Zr4CP4 (I4/mmm)

Zr4CP4 was derived from Zr4CAs4 (I4/mmm; itself a randomly generated crystal) by replacing As by P.

Method
Structure relaxed by PBEsol in a DFT program. Relaxed separately: the machine-learned potential PET-OMAD-S.

Computing times, on virtual CPUs of a shared Intel Xeon (Granite Rapids) server
Method | k-points | One run
PBEsol | 6×6×6 | 61 s on 1 CPU
PET-OMAD-S | n/a | under 1 s on 1 CPU
One run is the wall time to compute the 9-atom cell from scratch, at fixed geometry with those k-points, plus any analysis of its bands, orbitals and charges, which differs between methods.

The formation energy's elemental references include diamond-cubic C and orthorhombic P.

Structure
{"space_group": "I4/mmm (No. 139)", "abc_angstrom": [4.585, 4.585, 20.209], "angles": [90, 90, 90], "sites": [["C", "2b", 0, 0, 0.5], ["P", "4d", 0, 0.5, 0.25], ["P", "4e", 0, 0, 0.075], ["Zr", "4c", 0, 0.5, 0], ["Zr", "4e", 0, 0, 0.2]]}

Properties
Formation energy (eV/atom): PBEsol gives −0.531, PET-OMAD-S gives −0.568
Volume per atom (Å³): PBEsol gives 23.60, PET-OMAD-S gives 23.58
Highest TO phonon at Γ (cm⁻¹): PBEsol gives 405, PET-OMAD-S gives 402

It has no band gap in PBEsol.

Stability
At 0 K, PBEsol finds it unstable against strain.